Relaxed point defects in BeCN2 (I-4m2)

Each is one defect in a periodic cell, named by the atoms that it adds and removes. Nearby atoms may have rearranged, and its site needn't be the most stable one. Unless it was free, the lattice is the bulk crystal's, which may come from another functional.

C in place of one Be atom (Be19C21N40, charge +1, atomic moments summing to 0.7 μB), loosely relaxed in r2SCAN:
80
Lattice="2.9699 2.9699 8.5713 7.4247 -4.4548 4.2857 5.9397 8.9096 0" pbc="T T T"
N 5.916 7.697 0.813
N 2.921 1.482 0.96
C 5.917 8.034 2.091
C 2.948 1.495 2.183
C 5.919 1.502 2.154
C 5.946 4.529 2.158
C 8.884 7.402 2.159
N 5.912 7.4 3.204
N 8.9 1.426 3.32
N 5.928 -1.568 3.369
N 5.928 1.445 3.38
N 2.965 1.502 3.409
N 5.958 4.432 3.381
N 8.981 4.422 3.359
N 8.894 7.391 3.38
Be 7.368 7.37 4.249
Be 7.414 -1.623 4.296
Be 4.462 1.422 4.287
Be 7.431 1.39 4.276
Be 10.383 1.467 4.263
Be 7.452 4.404 4.288
Be 10.399 4.43 4.346
Be 4.481 4.487 4.277
Be 10.378 7.386 4.299
N 7.407 -3.267 5.106
N 7.423 -0.144 5.212
N 4.442 -0.037 5.216
N 10.384 -0.005 5.229
N 7.437 2.891 5.206
N 10.412 2.94 5.201
N 7.411 5.897 5.203
N 10.409 5.902 5.22
N 7.363 8.878 5.163
N 4.471 2.96 5.318
C 7.433 -0.093 6.434
C 7.372 2.933 6.428
C 10.368 2.955 6.426
C 13.359 5.306 6.382
C 7.414 5.933 6.428
C 10.387 5.943 6.445
C 7.399 8.911 6.389
C 10.388 8.913 6.439
C 10.396 -0.008 6.451
C 4.291 2.962 6.511
N 13.371 5.942 7.497
N 10.34 2.985 7.648
N 7.423 8.962 7.613
N 7.438 -0.01 7.658
N 10.405 -0.014 7.681
N 7.322 2.987 7.653
N 7.412 5.971 7.653
N 10.378 5.989 7.665
N 10.395 8.977 7.661
N 4.235 2.961 7.762
Be 11.876 2.968 8.527
Be 14.79 5.903 8.524
Be 11.899 5.962 8.531
Be 5.943 0.003 8.573
Be 8.897 0.048 8.559
Be 5.912 2.967 8.65
Be 8.856 3.016 8.58
Be 5.926 5.936 8.579
Be 8.892 6.027 8.585
Be 8.896 9.029 8.571
C 8.9 11.868 8.551
N 11.888 4.462 9.44
N 5.897 1.477 9.505
N 8.882 1.514 9.494
N 11.89 1.502 9.481
N 8.878 4.517 9.503
N 11.916 7.418 9.482
N 8.899 7.56 9.508
N 8.879 -1.502 9.59
C 8.892 1.47 10.718
C 11.877 1.467 10.705
C 11.875 4.432 10.665
C 11.933 7.402 10.706
C 9.066 -1.503 10.783
N 11.869 1.401 11.928
N 15.058 7.417 12.036
